Relaxed surfaces of Nb10C7 (C2/m)

Miller indices refer to the conventional cell with roughly a = 5.5 Å, b = 15.7 Å, c = 5.5 Å, beta = 109.6°. A slab's termination, or an adsorbate's site, needn't be the most stable one. Unless it was free, the lattice is the bulk crystal's, which may come from another functional.

A (10-1) slab (28 C and 40 Nb atoms), relaxed in r2SCAN:
68
Lattice="6.316 0 0 0 15.65 0 0 0 21.7551" pbc="T T F"
C 0.019 0 7.42
C 3.152 3.102 7.413
C 0.023 6.203 7.441
C 0.023 9.447 7.441
C 3.152 12.548 7.413
C 3.188 6.252 7.476
C 3.188 9.398 7.476
Nb 4.708 1.521 7.678
Nb 1.536 1.611 7.702
Nb 1.679 4.805 7.655
Nb 4.67 4.771 7.673
Nb 1.581 7.825 7.683
Nb 4.792 7.825 7.736
Nb 1.679 10.845 7.655
Nb 4.67 10.879 7.673
Nb 1.536 14.039 7.702
Nb 4.708 14.129 7.678
Nb 6.306 0 9.728
Nb 3.16 3.117 9.701
C 1.587 7.825 9.748
Nb 3.16 12.533 9.701
C 1.566 1.571 9.753
C 4.722 1.596 9.752
C 4.74 4.699 9.757
Nb 3.148 6.23 9.823
Nb 0.011 6.252 9.776
Nb 0.011 9.397 9.776
Nb 3.148 9.42 9.823
C 4.74 10.951 9.757
C 1.566 14.079 9.753
C 4.722 14.054 9.752
Nb 3.144 0 9.88
Nb 6.292 3.103 9.863
Nb 6.292 12.547 9.863
Nb 1.569 1.595 11.932
Nb 4.741 4.722 11.892
Nb 1.573 7.825 11.875
Nb 4.741 10.928 11.892
Nb 1.569 14.055 11.932
C 3.13 0 12.007
Nb 4.706 1.573 11.979
C 6.293 3.126 11.998
C 6.311 6.229 12.003
C 3.151 6.254 12.002
Nb 4.728 7.825 12.027
C 3.151 9.396 12.002
C 6.311 9.421 12.003
C 6.293 12.524 11.998
Nb 4.706 14.077 11.979
Nb 1.557 4.708 12.054
Nb 1.557 10.942 12.054
Nb 6.241 0 14.019
Nb 3.136 0 14.072
Nb 3.038 3.02 14.1
Nb 0.047 3.054 14.082
Nb 3.181 6.214 14.053
Nb 0.009 6.304 14.077
Nb 0.009 9.346 14.077
Nb 3.181 9.436 14.053
Nb 0.047 12.596 14.082
Nb 3.038 12.63 14.1
C 1.529 1.573 14.279
C 4.694 1.622 14.314
C 1.565 4.723 14.342
C 4.698 7.825 14.335
C 1.565 10.927 14.342
C 4.694 14.028 14.314
C 1.529 14.077 14.279

A (10-1) slab with H added as an adsorbate (28 C, 1 H and 40 Nb atoms), relaxed in r2SCAN with the first 34 atoms held:
69
Lattice="6.316 0 0 0 15.65 0 0 0 21.7551" pbc="T T F"
C 0.019 0 6.17
C 3.152 3.102 6.163
C 0.023 6.203 6.191
C 3.188 6.252 6.226
C 0.023 9.447 6.191
C 3.188 9.398 6.226
C 3.152 12.548 6.163
Nb 4.708 1.521 6.428
Nb 1.679 4.805 6.405
Nb 4.67 4.771 6.423
Nb 1.581 7.825 6.433
Nb 1.679 10.845 6.405
Nb 4.67 10.879 6.423
Nb 4.708 14.129 6.428
Nb 1.536 1.611 6.452
Nb 4.792 7.825 6.486
Nb 1.536 14.039 6.452
Nb 6.306 0 8.478
C 1.566 1.571 8.503
C 4.722 1.596 8.502
Nb 3.16 3.117 8.451
C 4.74 4.699 8.507
Nb 0.011 6.252 8.526
C 1.587 7.825 8.498
Nb 0.011 9.397 8.526
C 4.74 10.951 8.507
Nb 3.16 12.533 8.451
C 1.566 14.079 8.503
C 4.722 14.054 8.502
Nb 3.144 0 8.63
Nb 6.292 3.103 8.613
Nb 3.148 6.23 8.573
Nb 3.148 9.42 8.573
Nb 6.292 12.547 8.613
Nb 4.738 4.715 10.639
Nb 1.572 7.825 10.632
Nb 4.737 10.935 10.639
Nb 1.571 1.596 10.683
Nb 4.708 1.568 10.728
C 6.294 3.125 10.748
C 6.294 12.525 10.748
Nb 1.572 14.053 10.683
Nb 4.708 14.082 10.728
C 3.13 0 10.757
Nb 1.553 4.709 10.805
C 6.307 6.227 10.751
C 3.154 6.25 10.75
Nb 4.727 7.825 10.772
C 3.153 9.399 10.751
C 6.306 9.423 10.751
Nb 1.552 10.941 10.804
Nb 3.136 -0.001 12.822
Nb 6.242 0 12.768
Nb 3.04 3.024 12.845
Nb 0.043 3.055 12.832
Nb 3.182 6.223 12.802
Nb 0.013 6.318 12.827
Nb 0.008 9.336 12.827
Nb 3.176 9.42 12.802
Nb 0.044 12.596 12.832
Nb 3.041 12.624 12.846
C 1.527 1.577 13.028
C 1.528 14.072 13.028
C 4.693 1.621 13.064
C 1.563 4.723 13.085
H 1.531 7.83 13.087
C 4.694 7.824 13.081
C 1.562 10.926 13.085
C 4.693 14.028 13.064

A (10-1) slab with H added as an adsorbate (28 C, 1 H and 40 Nb atoms), relaxed in r2SCAN with the first 34 atoms held:
69
Lattice="6.316 0 0 0 15.65 0 0 0 21.7551" pbc="T T F"
C 0.019 0 6.17
C 3.152 3.102 6.163
C 0.023 6.203 6.191
C 3.188 6.252 6.226
C 0.023 9.447 6.191
C 3.188 9.398 6.226
C 3.152 12.548 6.163
Nb 4.708 1.521 6.428
Nb 1.679 4.805 6.405
Nb 4.67 4.771 6.423
Nb 1.581 7.825 6.433
Nb 1.679 10.845 6.405
Nb 4.67 10.879 6.423
Nb 4.708 14.129 6.428
Nb 1.536 1.611 6.452
Nb 4.792 7.825 6.486
Nb 1.536 14.039 6.452
Nb 6.306 0 8.478
C 1.566 1.571 8.503
C 4.722 1.596 8.502
Nb 3.16 3.117 8.451
C 4.74 4.699 8.507
Nb 0.011 6.252 8.526
C 1.587 7.825 8.498
Nb 0.011 9.397 8.526
C 4.74 10.951 8.507
Nb 3.16 12.533 8.451
C 1.566 14.079 8.503
C 4.722 14.054 8.502
Nb 3.144 0 8.63
Nb 6.292 3.103 8.613
Nb 3.148 6.23 8.573
Nb 3.148 9.42 8.573
Nb 6.292 12.547 8.613
Nb 4.72 4.715 10.644
Nb 1.569 7.828 10.632
Nb 4.75 10.927 10.639
Nb 1.578 1.598 10.678
Nb 4.702 1.575 10.724
C 6.293 3.121 10.741
C 6.295 6.222 10.748
Nb 1.569 14.055 10.689
Nb 4.708 14.081 10.731
C 3.131 0.001 10.758
Nb 1.548 4.714 10.798
C 3.137 6.26 10.76
Nb 4.723 7.826 10.772
C 0.001 9.417 10.757
C 3.163 9.403 10.75
Nb 1.559 10.937 10.807
C 6.296 12.52 10.752
Nb 3.141 0.02 12.822
Nb 0.047 3.029 12.821
Nb 6.22 6.222 12.821
Nb 3.086 6.311 12.817
Nb 0.112 9.245 12.829
Nb 3.257 9.504 12.801
Nb 0.041 12.581 12.837
Nb 3.037 12.649 12.842
Nb 6.243 15.635 12.768
Nb 3.046 3.048 12.851
H 4.593 4.862 12.913
C 1.542 1.579 13.017
C 1.518 14.08 13.031
C 4.699 1.622 13.066
C 1.527 4.721 13.08
C 4.696 7.831 13.079
C 1.586 10.924 13.083
C 4.691 14.029 13.068

A (10-1) slab with Cl added as an adsorbate (28 C, 1 Cl and 40 Nb atoms), relaxed in r2SCAN with the first 34 atoms held:
69
Lattice="6.316 0 0 0 15.65 0 0 0 21.7551" pbc="T T F"
C 0.019 0 6.17
C 3.152 3.102 6.163
C 0.023 6.203 6.191
C 3.188 6.252 6.226
C 0.023 9.447 6.191
C 3.188 9.398 6.226
C 3.152 12.548 6.163
Nb 4.708 1.521 6.428
Nb 1.679 4.805 6.405
Nb 4.67 4.771 6.423
Nb 1.581 7.825 6.433
Nb 1.679 10.845 6.405
Nb 4.67 10.879 6.423
Nb 4.708 14.129 6.428
Nb 1.536 1.611 6.452
Nb 4.792 7.825 6.486
Nb 1.536 14.039 6.452
Nb 6.306 0 8.478
C 1.566 1.571 8.503
C 4.722 1.596 8.502
Nb 3.16 3.117 8.451
C 4.74 4.699 8.507
Nb 0.011 6.252 8.526
C 1.587 7.825 8.498
Nb 0.011 9.397 8.526
C 4.74 10.951 8.507
Nb 3.16 12.533 8.451
C 1.566 14.079 8.503
C 4.722 14.054 8.502
Nb 3.144 0 8.63
Nb 6.292 3.103 8.613
Nb 3.148 6.23 8.573
Nb 3.148 9.42 8.573
Nb 6.292 12.547 8.613
Nb 4.736 4.714 10.635
Nb 1.571 7.825 10.638
Nb 4.736 10.936 10.635
Nb 1.573 1.596 10.682
Nb 4.708 1.566 10.727
C 6.294 3.122 10.745
C 6.294 12.528 10.745
Nb 1.573 14.054 10.682
Nb 4.708 14.084 10.727
C 3.131 0 10.758
Nb 1.547 4.711 10.806
C 3.149 6.249 10.761
C 6.302 6.23 10.761
Nb 4.724 7.825 10.78
C 3.149 9.401 10.761
C 6.302 9.421 10.761
Nb 1.547 10.94 10.806
Nb 3.138 0 12.822
Nb 6.24 0 12.777
Nb 0.041 3.048 12.829
Nb 3.04 3.027 12.829
Nb 3.135 6.25 12.816
Nb 0.018 6.324 12.845
Nb 0.018 9.326 12.845
Nb 3.134 9.4 12.817
Nb 0.041 12.602 12.829
Nb 3.04 12.624 12.829
C 1.527 1.575 13.022
C 1.527 14.076 13.022
C 4.693 1.619 13.07
C 1.556 4.687 13.07
C 4.701 7.825 13.052
C 1.556 10.964 13.07
C 4.693 14.031 13.07
Cl 1.566 7.826 14.459
